Relaxed structures from a DFT study of an As dangling bond (backed by two Ga) near the interface of Al2O3 on As-terminated GaAs(001)

They can include metastable forms and reference structures, such as a clean host or a free molecule. Learned potentials proposed many of the starting structures, and made any amorphous part.

A periodic cell (Al112As112Ga96H8O156), relaxed in HSE06:
484
Lattice="11.3358 11.3358 0 -11.3358 11.3358 0 -0.0883 -0.3394 31.3893" pbc="T T T"
As -1.702 3.477 0.032
As -1.702 14.813 0.032
As 1.118 6.521 0.254
As -3.796 7.332 0.305
As -7.712 14.869 0.262
As 3.623 14.869 0.262
As 1.118 17.857 0.254
As -3.796 18.668 0.305
As -10.469 11.748 0.378
As 0.867 11.748 0.378
H 0.048 5.467 0.499
As -1.01 10.031 0.55
H 0.048 16.803 0.499
As -1.01 21.367 0.55
As -6.475 10.16 0.736
As 4.861 10.16 0.736
As -4.771 11.931 0.91
As 6.565 11.931 0.91
Ga -2.755 5.295 1.388
Ga -2.755 16.631 1.388
Ga -0.169 2.54 1.627
Ga -0.169 13.875 1.627
Ga 2.71 5.287 1.69
Ga -5.957 14.024 1.743
Ga 5.379 14.024 1.743
Ga 2.71 16.622 1.69
Ga 0.042 8.073 1.796
Ga 0.042 19.409 1.796
Ga -5.439 8.184 1.875
Ga 5.897 8.184 1.875
Ga -8.579 11.029 1.876
Ga 2.757 11.029 1.876
Ga -2.76 10.949 2.071
Ga 8.576 10.949 2.071
As 4.236 6.75 3.047
As -4.263 15.32 2.993
As 7.072 15.32 2.993
As 4.236 18.086 3.047
As -1.492 6.689 3.112
As -1.492 18.024 3.112
As 1.326 3.866 3.152
As 1.442 9.492 3.241
As 1.326 15.202 3.152
As 1.442 20.827 3.241
As -7.211 12.513 3.275
As -1.4 12.508 3.291
As 4.125 12.513 3.275
As 9.936 12.508 3.291
As -4.19 9.546 3.447
As 7.146 9.546 3.447
Ga -5.685 16.672 4.501
Ga 5.651 16.672 4.501
Ga -0.064 5.305 4.564
Ga 2.87 8.082 4.621
Ga 0.003 10.979 4.628
Ga -2.931 13.918 4.576
Ga 8.405 13.918 4.576
Ga -0.064 16.641 4.564
Ga 2.869 19.418 4.621
Ga 0.002 22.315 4.628
Ga -2.781 8.052 4.716
Ga -5.731 11.048 4.656
Ga 5.604 11.048 4.656
Ga -8.623 13.886 4.687
Ga 2.713 13.886 4.687
Ga -2.781 19.388 4.716
As -1.484 3.934 6.031
As -4.304 6.691 6.046
As 1.395 6.693 6.004
As -7.12 9.572 6.039
As 4.216 9.572 6.039
As -4.287 12.464 6.029
As 7.048 12.464 6.029
As -7.11 15.295 6
As -1.484 15.27 6.031
As 4.226 15.295 6
As -4.304 18.027 6.046
As 1.395 18.029 6.004
As -1.398 9.557 6.058
As -9.964 12.398 6.082
As 1.372 12.398 6.082
As -1.398 20.892 6.058
Ga -2.858 11.001 7.433
Ga 8.478 11.001 7.433
Ga -5.715 13.869 7.441
Ga 5.621 13.869 7.441
Ga -0.072 2.489 7.455
Ga -2.882 5.313 7.487
Ga 2.809 5.327 7.466
Ga 0.018 8.134 7.45
Ga -5.691 8.163 7.452
Ga 5.645 8.163 7.452
Ga -8.53 10.984 7.484
Ga 2.806 10.984 7.484
Ga -0.072 13.825 7.455
Ga -2.882 16.649 7.487
Ga 2.809 16.663 7.466
Ga 0.018 19.47 7.45
As 1.376 3.895 8.866
As -1.438 6.747 8.861
As 4.219 6.762 8.881
As 1.395 9.549 8.888
As -4.271 9.583 8.864
As 7.064 9.583 8.864
As -7.102 12.429 8.866
As -1.464 12.407 8.888
As 4.234 12.429 8.866
As 9.872 12.407 8.888
As -4.299 15.24 8.897
As 1.376 15.231 8.866
As 7.037 15.24 8.897
As -1.438 18.083 8.861
As 4.219 18.098 8.881
As 1.395 20.885 8.888
Ga -0.046 5.315 10.286
Ga -2.853 8.156 10.288
Ga 2.806 8.158 10.327
Ga -5.672 11.025 10.289
Ga -0.043 10.957 10.289
Ga 5.664 11.025 10.289
Ga -8.533 13.826 10.297
Ga -2.883 13.822 10.315
Ga 2.803 13.825 10.297
Ga 8.453 13.822 10.315
Ga -5.695 16.689 10.299
Ga -0.046 16.651 10.286
Ga 5.641 16.689 10.299
Ga -2.854 19.492 10.288
Ga 2.806 19.494 10.327
Ga -0.043 22.293 10.289
As -1.502 3.948 11.716
As -4.252 6.739 11.729
As 1.38 6.708 11.717
As -7.102 9.615 11.693
As -1.474 9.564 11.734
As 4.234 9.615 11.693
As -9.951 12.373 11.679
As 1.385 12.373 11.679
As -7.111 15.277 11.701
As -1.502 15.284 11.716
As 4.225 15.277 11.701
As 1.38 18.043 11.717
As -4.252 18.075 11.729
As -1.474 20.9 11.734
As -4.257 12.402 11.758
As 7.079 12.402 11.758
Ga -0.091 2.45 13.019
Ga -0.091 13.786 13.019
Ga -0.083 8.087 13.114
Ga -5.652 8.223 13.078
Ga 5.684 8.223 13.078
Ga -8.507 11.012 13.145
Ga 2.829 11.012 13.145
Ga -5.655 13.904 13.112
Ga 5.681 13.904 13.112
Ga -0.083 19.422 13.114
Ga -2.895 5.329 13.25
Ga 2.799 5.311 13.164
Ga -2.85 10.979 13.223
Ga 8.486 10.979 13.223
Ga 2.799 16.647 13.164
Ga -2.895 16.665 13.25
As 1.356 3.771 14.44
As 1.356 15.107 14.44
As 4.291 6.811 14.494
As 1.372 9.501 14.46
As -7.088 12.529 14.496
As 4.248 12.529 14.496
As 4.291 18.147 14.494
As 1.372 20.837 14.46
As -4.306 9.545 14.627
As 7.03 9.545 14.627
As -1.39 12.426 14.555
As 9.946 12.426 14.555
As -1.439 6.731 14.673
As -4.303 15.222 14.695
As 7.033 15.222 14.695
As -1.439 18.067 14.673
Ga -0.117 5.037 15.908
Ga 2.825 8.176 15.902
Ga 0.102 10.969 15.921
Ga -5.684 11.136 15.918
Ga 5.652 11.136 15.918
Ga -0.117 16.373 15.908
Ga 2.825 19.512 15.902
Ga 0.102 22.305 15.921
Ga -8.548 13.835 16.003
Ga 2.787 13.835 16.003
Ga -5.85 16.653 16.027
Ga 5.486 16.652 16.027
Ga -2.803 8.228 16.135
Ga -2.804 13.765 16.105
Ga 8.532 13.765 16.105
Ga -2.803 19.564 16.135
As 1.925 6.069 16.994
As 1.925 17.404 16.994
As -7.657 10.203 17.153
As -1.796 10.179 17.153
As 3.678 10.204 17.153
As 9.54 10.179 17.153
As 3.679 4.368 17.437
As -9.474 11.932 17.408
As 1.862 11.932 17.408
As 3.679 15.704 17.437
As -1.204 3.589 17.516
As -4.28 6.678 17.515
As -1.204 14.925 17.516
As -4.28 18.013 17.515
As -4.304 12.355 17.567
As 7.032 12.355 17.567
H -5.398 13.436 17.759
H 5.937 13.436 17.759
H 1.464 6.342 18.407
H 1.464 17.678 18.407
Al -2.631 5.205 18.594
Al -2.631 16.541 18.594
Al -1.306 9.84 19.416
Al -1.306 21.176 19.416
Al -7.107 10.253 19.499
Al 4.229 10.253 19.499
O -1.598 6.11 19.7
Al -4.946 7.385 19.729
Al 6.39 7.385 19.729
O -1.598 17.446 19.7
O -0.444 8.331 19.955
O -6.282 8.718 20.006
O 5.053 8.718 20.006
O -0.444 19.667 19.955
O -2.934 10.127 20.125
O 8.402 10.127 20.125
O -6.038 11.614 20.094
O 5.297 11.614 20.094
O -3.147 4.334 20.157
O 2.226 7.479 20.246
O -8.771 10.296 20.181
O 2.565 10.296 20.181
O -3.147 15.67 20.157
O 2.226 18.814 20.246
Al -4.067 11.462 20.275
Al 7.268 11.462 20.275
O -8.611 13.317 20.272
O 2.725 13.317 20.272
Al 1.181 9.067 20.401
O 0.057 10.648 20.421
Al -9.858 11.898 20.414
Al 1.478 11.898 20.414
O -5.858 14.575 20.427
O 5.477 14.575 20.427
Al 1.181 20.403 20.401
O 0.057 21.984 20.421
O -6.214 6.25 20.461
O 5.122 6.25 20.461
O 0.259 1.955 20.612
O 0.358 4.625 20.631
O -3.078 12.934 20.565
O 8.258 12.934 20.565
Al -6.896 13.121 20.579
Al 4.44 13.121 20.579
O 0.259 13.291 20.612
O 0.358 15.961 20.631
Al -7.4 7.545 20.707
Al 3.935 7.545 20.707
O 2.842 4.672 20.821
Al 1.551 5.898 20.805
O -3.597 7.744 20.795
O 7.739 7.744 20.795
Al -4.088 14.399 20.814
Al 7.248 14.399 20.814
O 2.842 16.007 20.821
Al 1.551 17.234 20.805
Al 1.532 3.258 20.949
Al -1.449 4.757 20.927
Al -1.748 7.42 20.921
Al 1.531 14.593 20.949
Al -1.449 16.093 20.927
Al -1.748 18.756 20.921
Al 4.592 4.688 21.139
Al 4.592 16.023 21.139
Al -1.352 1.658 21.289
Al -1.352 12.994 21.289
Al -3.464 9.241 21.854
Al 7.871 9.241 21.854
O -1.643 3.266 22.066
O -1.733 8.901 22.146
O -4.131 10.92 22.113
O 7.205 10.92 22.113
O -1.643 14.602 22.066
O -1.733 20.237 22.146
O -1.596 6.054 22.177
O 1.056 9.044 22.173
O -1.596 17.39 22.177
O 1.056 20.38 22.173
O -9.56 11.951 22.285
O 1.776 11.951 22.285
O -6.935 13.029 22.349
O 4.4 13.029 22.349
O -7.568 7.719 22.441
O 3.767 7.719 22.441
Al -0.406 10.121 22.382
Al -0.406 21.456 22.382
O 1.331 6.362 22.52
O -1.19 11.738 22.501
O 10.146 11.738 22.501
O 1.331 17.698 22.52
O -4.325 14.24 22.59
O 7.011 14.24 22.59
O 1.476 3.436 22.894
O 1.476 14.772 22.894
O -6.485 15.853 22.855
O 4.851 15.853 22.855
Al 2.075 7.91 23.016
O -7.199 10.238 22.962
O 4.137 10.238 22.962
Al -7.93 11.723 23.023
Al 3.406 11.723 23.023
Al 2.075 19.246 23.016
O -4.654 8.526 23.167
O 6.682 8.526 23.167
Al -6.394 8.809 23.27
Al 4.942 8.809 23.27
Al -2.768 3.06 23.414
Al -5.886 13.944 23.44
Al 5.45 13.944 23.44
Al -2.768 14.396 23.414
Al 1.344 1.791 23.57
Al 1.344 13.126 23.57
Al 1.311 5.051 23.708
Al -3.818 11.561 23.741
Al 7.518 11.561 23.741
Al 1.311 16.387 23.708
Al -1.798 5.93 23.901
Al -1.798 17.266 23.901
O -0.133 10.326 24.187
O -2.695 12.883 24.227
O 8.641 12.883 24.227
O -0.133 21.661 24.187
O -2.846 4.507 24.363
O -5.316 12.27 24.36
O 6.02 12.27 24.36
O -2.846 15.843 24.363
O -2.579 7.389 24.458
Al -1.287 11.742 24.529
Al 10.049 11.742 24.529
O -8.594 12.466 24.495
O 2.742 12.466 24.495
O -2.579 18.725 24.458
O -0.03 1.792 24.614
Al 4.606 5.049 24.588
O 2.764 5.593 24.587
O -2.677 10.416 24.557
O 8.659 10.416 24.557
O -0.03 13.128 24.614
Al 4.606 16.385 24.588
O 2.764 16.929 24.587
O -0.236 5.36 24.651
O 2.062 8.478 24.671
O -0.236 16.695 24.651
O 2.062 19.814 24.671
Al -4.591 7.667 24.815
Al 6.745 7.667 24.815
O -6.403 8.242 24.939
O 4.933 8.242 24.939
O -6.368 14.653 24.948
O 4.968 14.653 24.948
O -5.048 5.935 25.016
O -5.048 17.271 25.016
Al -2.214 8.89 25.331
Al -2.214 20.225 25.331
Al 0.782 9.517 25.393
Al 0.782 20.852 25.393
Al -3.837 4.892 25.83
Al -7.849 9.004 25.8
Al 3.487 9.004 25.8
Al -3.837 16.228 25.83
O -7.085 10.597 25.948
O 4.251 10.597 25.948
Al -5.722 11.701 25.991
Al 5.613 11.701 25.991
Al -8.476 11.877 26.18
Al 2.86 11.877 26.18
O -3.754 8.518 26.259
O 7.581 8.518 26.259
O -0.603 8.75 26.286
O -0.603 20.086 26.286
Al -0.013 1.976 26.393
Al 2.74 6.028 26.373
O -9.417 10.34 26.386
O 1.919 10.34 26.386
Al -0.013 13.312 26.393
Al 2.74 17.364 26.373
O 4.155 5.034 26.476
Al -0.509 5.112 26.486
O -1.028 11.848 26.506
O 10.308 11.848 26.506
Al -0.509 16.448 26.486
O 4.155 16.37 26.476
O -2.342 5.608 26.6
O -2.342 16.944 26.6
Al -6.595 14.72 26.722
Al 4.741 14.72 26.722
O 1.712 1.861 26.818
O -6.873 12.85 26.83
O 4.463 12.85 26.83
O 1.712 13.197 26.818
O -4.351 11.392 26.925
O 6.985 11.392 26.925
O -0.709 3.459 26.968
O 1.144 5.609 26.953
O 3.173 7.68 26.958
O -0.709 14.795 26.968
O -4.775 15.172 26.958
O 6.561 15.172 26.958
O 1.144 16.944 26.953
O 3.173 19.016 26.958
Al -3.613 8.399 27.984
Al 7.723 8.399 27.984
Al -0.214 8.685 28.102
Al -0.214 20.021 28.102
Al -1.001 11.647 28.274
Al 10.335 11.647 28.274
Al -2.5 5.646 28.377
O -7.559 14.488 28.413
O 3.777 14.488 28.413
Al -2.5 16.982 28.377
O -3.903 6.736 28.487
O -3.903 18.072 28.487
Al 1.728 2.353 28.56
O -0.78 5.507 28.643
O -1.921 8.603 28.614
Al -4.391 11.465 28.637
Al 6.945 11.465 28.637
Al 1.728 13.688 28.56
O -0.78 16.843 28.643
O -1.921 19.938 28.614
O -0.122 1.766 28.724
O 1.045 7.618 28.671
Al 2.964 7.709 28.75
O 0.201 10.339 28.662
Al -6.882 12.732 28.734
Al 4.454 12.732 28.734
O -0.122 13.101 28.724
Al -4.522 14.908 28.729
Al 6.814 14.908 28.729
O 1.046 18.954 28.671
Al 2.964 19.044 28.75
O 0.201 21.674 28.662
O -2.855 4.022 28.878
Al 1.055 5.737 28.883
O -2.855 15.357 28.878
Al 1.055 17.072 28.883
O -6.19 11.095 28.995
O 5.146 11.095 28.995
O -5.094 13.264 28.98
O 6.242 13.264 28.98
Al -0.776 3.535 29.055
O 1.077 3.893 29.131
O 2.917 5.899 29.059
O -2.529 11.346 29.107
O 8.807 11.346 29.107
O -8.665 12.227 29.064
O 2.671 12.227 29.064
Al -0.776 14.871 29.055
O 1.077 15.229 29.131
O 2.917 17.235 29.059
O -4.219 9.533 29.211
O 7.117 9.533 29.211
O -6.493 7.793 29.286
O 4.843 7.793 29.286
O -8.393 9.428 29.372
O 2.943 9.428 29.372
O -5.667 16.199 29.394
O 5.669 16.199 29.394
Al 3.91 4.491 29.619
Al -9.58 10.749 29.553
Al 1.756 10.749 29.553
Al 3.91 15.827 29.619
Al -5.225 6.575 29.733
Al 6.111 6.575 29.733
Al -6.58 9.547 29.734
Al 4.755 9.547 29.734
Al -2.535 9.726 29.951
Al 8.801 9.726 29.951
H -4.482 11.764 30.845
H 6.854 11.764 30.845

A periodic cell (Al112As112Ga96H7O156, charge +1), relaxed in HSE06:
483
Lattice="11.3358 11.3358 0 -11.3358 11.3358 0 -0.0883 -0.3394 31.3893" pbc="T T T"
As -1.703 3.474 0.029
As -1.701 14.809 0.03
As 1.12 6.518 0.251
As -3.793 7.331 0.306
As -7.712 14.863 0.26
As 3.625 14.864 0.262
As 1.118 17.852 0.255
As -3.791 18.667 0.301
As -10.469 11.747 0.377
As 0.869 11.747 0.381
H 0.051 5.463 0.494
H 0.048 16.799 0.505
As -1.009 21.365 0.547
As -1.008 10.029 0.551
As -6.474 10.158 0.737
As 4.864 10.156 0.734
As -4.769 11.929 0.912
As 6.567 11.928 0.909
Ga -2.756 5.292 1.385
Ga -2.755 16.629 1.382
Ga -0.169 2.536 1.621
Ga -0.168 13.873 1.625
Ga 2.711 5.282 1.686
Ga -5.956 14.022 1.742
Ga 5.382 14.019 1.743
Ga 2.711 16.619 1.688
Ga 0.044 8.069 1.794
Ga 0.042 19.407 1.794
Ga -5.438 8.181 1.874
Ga 5.9 8.179 1.87
Ga -8.58 11.026 1.875
Ga 2.76 11.024 1.876
Ga -2.759 10.947 2.071
Ga 8.578 10.946 2.068
As 4.239 6.746 3.043
As -4.262 15.318 2.991
As 7.075 15.314 2.993
As 4.238 18.081 3.046
As 1.327 3.861 3.148
As -1.49 6.684 3.111
As -1.491 18.022 3.11
As 1.445 9.486 3.24
As 1.328 15.198 3.151
As 1.442 20.825 3.24
As -7.211 12.51 3.274
As -1.398 12.506 3.29
As 4.129 12.506 3.275
As 9.938 12.504 3.287
As -4.189 9.543 3.446
As 7.148 9.541 3.442
Ga -5.684 16.669 4.497
Ga 5.652 16.665 4.496
Ga -0.062 5.299 4.559
Ga 2.873 8.076 4.617
Ga 0.005 10.975 4.623
Ga -2.93 13.916 4.571
Ga 8.408 13.911 4.573
Ga -0.063 16.638 4.558
Ga 2.869 19.414 4.617
Ga 0.001 22.312 4.626
Ga -2.78 8.046 4.711
Ga -5.731 11.045 4.652
Ga 5.61 11.04 4.653
Ga -8.624 13.883 4.684
Ga 2.715 13.881 4.682
Ga -2.781 19.385 4.713
As -1.479 3.925 6.029
As -4.302 6.684 6.042
As 1.4 6.685 6.001
As -7.12 9.568 6.035
As 4.222 9.563 6.037
As -4.287 12.461 6.025
As 7.056 12.451 6.028
As -7.11 15.292 5.998
As -1.483 15.268 6.028
As 4.229 15.288 5.998
As -4.305 18.025 6.044
As 1.395 18.026 6.002
As -1.394 9.551 6.053
As -9.966 12.396 6.08
As 1.375 12.393 6.078
As -1.401 20.891 6.059
Ga 0.022 8.126 7.44
Ga -5.693 8.155 7.441
Ga -2.857 10.996 7.421
Ga 8.48 10.994 7.444
Ga -0.069 13.823 7.444
Ga -5.715 13.866 7.434
Ga 5.626 13.855 7.429
Ga 0.016 19.468 7.443
Ga -0.07 2.484 7.458
Ga -2.879 5.302 7.477
Ga 2.812 5.322 7.468
Ga 5.647 8.158 7.455
Ga -8.531 10.98 7.477
Ga 2.812 10.977 7.475
Ga -2.882 16.647 7.48
Ga 2.81 16.658 7.459
As 1.379 3.89 8.873
As -1.432 6.735 8.85
As 4.22 6.757 8.887
As 1.402 9.54 8.878
As -4.272 9.576 8.852
As 7.061 9.575 8.878
As -7.105 12.428 8.859
As -1.462 12.404 8.877
As 4.241 12.419 8.859
As 9.881 12.401 8.9
As -4.301 15.24 8.891
As 1.376 15.226 8.863
As 7.044 15.221 8.885
As -1.442 18.084 8.857
As 4.22 18.091 8.876
As 1.393 20.883 8.882
Ga -0.046 5.31 10.287
Ga -2.855 8.142 10.261
Ga 2.805 8.154 10.328
Ga -5.676 11.018 10.269
Ga -0.036 10.953 10.262
Ga 5.656 11.019 10.298
Ga -8.529 13.819 10.3
Ga -2.88 13.823 10.295
Ga 2.813 13.818 10.278
Ga 8.454 13.815 10.318
Ga -5.691 16.684 10.303
Ga -0.046 16.655 10.272
Ga 5.641 16.664 10.274
Ga -2.852 19.484 10.298
Ga 2.801 19.49 10.312
Ga -0.031 22.287 10.301
As -1.494 3.941 11.725
As -4.24 6.702 11.697
As 1.378 6.705 11.725
As -7.106 9.61 11.679
As -1.466 9.551 11.7
As 4.219 9.609 11.712
As -9.927 12.362 11.7
As -4.265 12.407 11.733
As 1.398 12.359 11.658
As -7.109 15.273 11.71
As -1.508 15.291 11.703
As 4.225 15.267 11.694
As 1.38 18.042 11.71
As -4.253 18.064 11.746
As -1.47 20.896 11.742
As 7.08 12.394 11.764
Ga -0.083 2.439 13.022
Ga -5.68 8.154 13.004
Ga -0.052 13.812 12.96
Ga -0.095 8.087 13.104
Ga 5.682 8.221 13.085
Ga -2.85 10.967 13.15
Ga -5.647 13.9 13.11
Ga 5.676 13.894 13.106
Ga 2.797 16.641 13.148
Ga -0.075 19.419 13.113
Ga 2.799 5.309 13.169
Ga -8.474 11.005 13.173
Ga 2.806 11.006 13.164
Ga 8.489 10.974 13.23
Ga -2.9 5.314 13.252
Ga -2.889 16.656 13.267
As 1.364 3.763 14.444
As 1.352 15.114 14.433
As 4.277 6.821 14.504
As -4.327 9.505 14.508
As 1.309 9.505 14.5
As -7.025 12.521 14.539
As -1.411 12.468 14.454
As 4.238 12.525 14.499
As 4.291 18.128 14.486
As 1.387 20.83 14.467
As 7.025 9.544 14.635
As 9.956 12.417 14.561
As -1.435 6.732 14.683
As -4.314 15.209 14.72
As 7.033 15.204 14.696
As -1.436 18.072 14.678
Ga -0.114 5.019 15.92
Ga 2.805 8.182 15.917
Ga -5.595 11.063 15.902
Ga 0.055 11.108 15.855
Ga 5.641 11.134 15.922
Ga -0.117 16.38 15.906
Ga 2.843 19.507 15.899
Ga 0.119 22.298 15.926
Ga -2.938 8.178 16.043
Ga -8.532 13.834 16.007
Ga 2.779 13.84 15.989
Ga 5.474 16.622 16.015
Ga -5.859 16.668 16.043
Ga 8.533 13.747 16.107
Ga -2.764 13.755 16.071
Ga -2.8 19.57 16.14
As 1.919 6.062 17.007
As 1.931 17.403 16.993
As -7.607 10.201 17.148
As -1.899 10.188 17.142
As 3.647 10.217 17.153
As 9.549 10.183 17.155
As -3.766 11.832 17.448
As -9.439 11.923 17.401
As 1.821 11.946 17.404
As 3.672 15.69 17.438
As -1.211 3.579 17.523
As 3.675 4.372 17.451
As -4.304 6.661 17.522
As -1.202 14.921 17.513
As -4.276 18.017 17.519
As 7.027 12.346 17.571
H 5.938 13.432 17.764
H 1.448 6.324 18.419
H 1.472 17.678 18.406
Al -2.626 5.205 18.596
Al -2.629 16.543 18.598
Al -1.298 21.18 19.419
Al -1.337 9.887 19.465
Al -7.086 10.265 19.497
Al 4.219 10.265 19.502
O -1.585 6.115 19.693
Al -4.951 7.392 19.739
Al 6.387 7.396 19.73
O -1.598 17.449 19.701
O -0.466 8.368 19.888
O -6.271 8.732 20.019
O 5.042 8.726 19.993
O -0.439 19.67 19.958
O 8.41 10.137 20.125
O -5.992 11.649 20.052
O 5.291 11.622 20.093
O -3.148 4.349 20.159
O 2.213 7.485 20.24
O -2.944 10.123 20.161
O -8.749 10.305 20.181
O 2.547 10.31 20.174
O -3.142 15.669 20.157
O 2.229 18.821 20.245
Al -4.073 11.452 20.332
Al 7.273 11.468 20.277
O -8.6 13.32 20.273
O 2.719 13.32 20.272
Al 1.17 9.076 20.387
O 0.044 10.67 20.411
Al -9.847 11.901 20.421
Al 1.473 11.912 20.433
O -5.846 14.581 20.418
O 5.477 14.584 20.428
Al 1.188 20.41 20.401
O 0.075 21.986 20.411
O -6.219 6.26 20.462
O 5.119 6.26 20.459
O 0.267 1.957 20.61
O 0.362 4.627 20.631
O -3.095 12.934 20.562
O 8.259 12.944 20.56
Al -6.886 13.132 20.585
Al 4.438 13.131 20.582
O 0.253 13.3 20.62
O 0.357 15.968 20.635
Al -7.401 7.56 20.715
Al 3.927 7.552 20.7
O 2.849 4.674 20.82
Al 1.557 5.896 20.808
O -3.594 7.742 20.798
O 7.739 7.753 20.793
Al -4.082 14.411 20.835
Al 7.249 14.409 20.816
O 2.842 16.012 20.822
Al 1.551 17.241 20.809
Al -1.443 4.761 20.929
Al -1.749 7.424 20.908
Al -1.448 16.1 20.934
Al -1.747 18.762 20.922
Al 1.536 3.259 20.954
Al 1.53 14.602 20.959
Al 4.598 4.696 21.141
Al 4.591 16.032 21.146
Al -1.347 1.663 21.286
Al -1.356 13.002 21.299
Al -3.466 9.222 21.889
Al 7.873 9.247 21.858
O -1.64 3.271 22.063
O -1.722 8.898 22.133
O -4.133 10.91 22.14
O 7.207 10.927 22.111
O -1.654 14.605 22.072
O -1.731 20.241 22.146
O -1.592 6.064 22.171
O 1.038 9.042 22.157
O -1.6 17.396 22.18
O 1.062 20.388 22.174
O -9.551 11.956 22.287
O 1.77 11.955 22.294
O -6.921 13.026 22.348
O -7.572 7.726 22.447
O 3.759 7.728 22.432
Al -0.409 10.126 22.402
O 4.396 13.04 22.351
Al -0.403 21.458 22.388
O 1.331 6.365 22.518
O -1.2 11.737 22.5
O 10.152 11.74 22.493
O 1.329 17.703 22.523
O -4.322 14.241 22.603
O 7.012 14.246 22.59
O 1.481 3.439 22.895
O -7.172 10.25 22.933
O 4.137 10.245 22.935
O 1.474 14.778 22.899
O -6.479 15.855 22.854
O 4.852 15.863 22.859
Al 2.069 7.918 23.011
Al -7.923 11.724 23.027
Al 3.407 11.73 23.027
Al 2.072 19.249 23.024
O -4.656 8.516 23.175
O 6.679 8.534 23.163
Al -6.397 8.812 23.278
Al 4.937 8.817 23.265
Al -2.765 3.065 23.414
Al 5.452 13.947 23.443
Al -2.766 14.398 23.432
Al -5.884 13.943 23.451
Al 1.349 1.793 23.575
Al 1.345 13.134 23.583
Al 1.313 5.055 23.711
Al 7.52 11.566 23.741
Al 1.309 16.394 23.715
Al -3.815 11.562 23.767
Al -1.796 5.936 23.899
Al -1.801 17.273 23.906
O -0.127 10.334 24.194
O -2.692 12.883 24.241
O 8.645 12.886 24.223
O -0.129 21.668 24.189
O -2.846 4.514 24.359
O -5.315 12.276 24.37
O 6.021 12.275 24.358
O -2.847 15.85 24.37
O -2.575 7.396 24.456
Al 10.051 11.746 24.535
O -8.588 12.466 24.496
O 2.744 12.47 24.499
O -2.584 18.732 24.457
O -0.028 1.795 24.616
Al 4.606 5.054 24.591
O -0.236 5.365 24.649
O 2.766 5.599 24.587
O -2.671 10.411 24.564
O 8.661 10.419 24.554
Al -1.284 11.745 24.554
O -0.031 13.132 24.624
Al 4.604 16.388 24.593
O 2.763 16.936 24.591
O 2.059 8.49 24.662
O -0.239 16.703 24.654
O 2.062 19.824 24.674
Al -4.598 7.666 24.829
Al 6.74 7.673 24.814
O -6.406 8.248 24.945
O 4.927 8.247 24.931
O 4.964 14.655 24.949
O -5.05 5.936 25.022
O -6.378 14.656 24.951
O -5.051 17.276 25.016
Al -2.215 8.885 25.347
Al -2.218 20.229 25.336
Al 0.783 9.52 25.403
Al 0.78 20.859 25.4
Al -3.836 4.893 25.831
Al -7.855 9.009 25.812
Al 3.485 9.009 25.8
Al -3.839 16.238 25.837
O -7.086 10.6 25.942
O 4.253 10.601 25.936
Al -5.725 11.704 26.001
Al 5.615 11.705 25.991
Al -8.475 11.881 26.184
Al 2.863 11.881 26.184
O -3.758 8.514 26.267
O 7.575 8.523 26.259
O -0.603 8.752 26.291
O -0.606 20.09 26.287
Al -0.014 1.979 26.398
Al 2.74 6.031 26.377
O -9.414 10.343 26.392
O 1.924 10.342 26.39
Al -0.012 13.316 26.409
Al 2.739 17.365 26.381
O 4.156 5.039 26.478
Al -0.51 5.117 26.487
O -1.028 11.846 26.508
O 10.307 11.847 26.502
O 4.154 16.37 26.478
Al -0.512 16.455 26.492
O -2.345 5.613 26.599
O -2.344 16.954 26.604
Al -6.598 14.724 26.726
Al 4.741 14.72 26.724
O 1.714 1.866 26.816
O -6.875 12.853 26.834
O 4.464 12.851 26.831
O 1.716 13.202 26.818
O -4.349 11.39 26.926
O 6.987 11.395 26.923
O -0.713 3.463 26.963
O 1.143 5.61 26.951
O 3.169 7.684 26.956
O -0.715 14.8 26.969
O -4.778 15.175 26.958
O 6.56 15.171 26.957
O 1.143 16.946 26.956
O 3.171 19.017 26.963
Al -3.617 8.398 27.993
Al 7.718 8.399 27.984
Al -0.216 8.684 28.11
Al -0.217 20.02 28.106
Al -1.002 11.646 28.279
Al 10.333 11.646 28.272
Al -2.501 5.647 28.377
O -7.563 14.49 28.414
O 3.77 14.488 28.414
Al -2.501 16.986 28.382
O -3.906 6.734 28.49
O -3.909 18.072 28.485
Al 1.73 2.356 28.559
O -0.78 5.511 28.64
O -1.925 8.604 28.618
Al -4.392 11.467 28.64
Al 6.944 11.464 28.636
Al 1.74 13.695 28.56
O -0.78 16.846 28.644
O -1.925 19.936 28.614
O -0.124 1.767 28.712
O 1.045 7.618 28.673
O 0.201 10.339 28.664
Al -6.883 12.734 28.739
Al 4.455 12.731 28.737
O -0.12 13.104 28.71
Al -4.523 14.909 28.73
Al 6.815 14.907 28.729
O 1.044 18.955 28.675
O 0.199 21.674 28.661
Al 2.963 7.71 28.75
Al 2.963 19.045 28.756
O -2.853 4.021 28.875
Al 1.054 5.737 28.885
O -2.857 15.361 28.879
Al 1.054 17.074 28.889
O -6.191 11.096 28.994
O 5.146 11.095 28.991
O -5.095 13.265 28.98
O 6.24 13.264 28.981
Al -0.78 3.536 29.052
O 1.073 3.894 29.13
O 2.916 5.899 29.056
O -2.53 11.346 29.11
O 8.806 11.345 29.106
O -8.667 12.228 29.062
O 2.672 12.227 29.064
Al -0.777 14.872 29.054
O 1.075 15.23 29.132
O 2.916 17.235 29.061
O -4.223 9.535 29.216
O 7.114 9.534 29.211
O -6.494 7.793 29.289
O 4.841 7.793 29.284
O -8.393 9.429 29.373
O 2.943 9.429 29.371
O -5.67 16.199 29.394
O 5.667 16.197 29.394
Al 3.909 4.493 29.621
Al -9.581 10.749 29.552
Al 1.757 10.75 29.555
Al 3.91 15.827 29.622
Al -5.228 6.573 29.738
Al 6.108 6.575 29.733
Al -6.58 9.548 29.736
Al 4.756 9.547 29.733
Al -2.538 9.727 29.957
Al 8.799 9.725 29.951
H -4.482 11.763 30.846
H 6.855 11.764 30.843
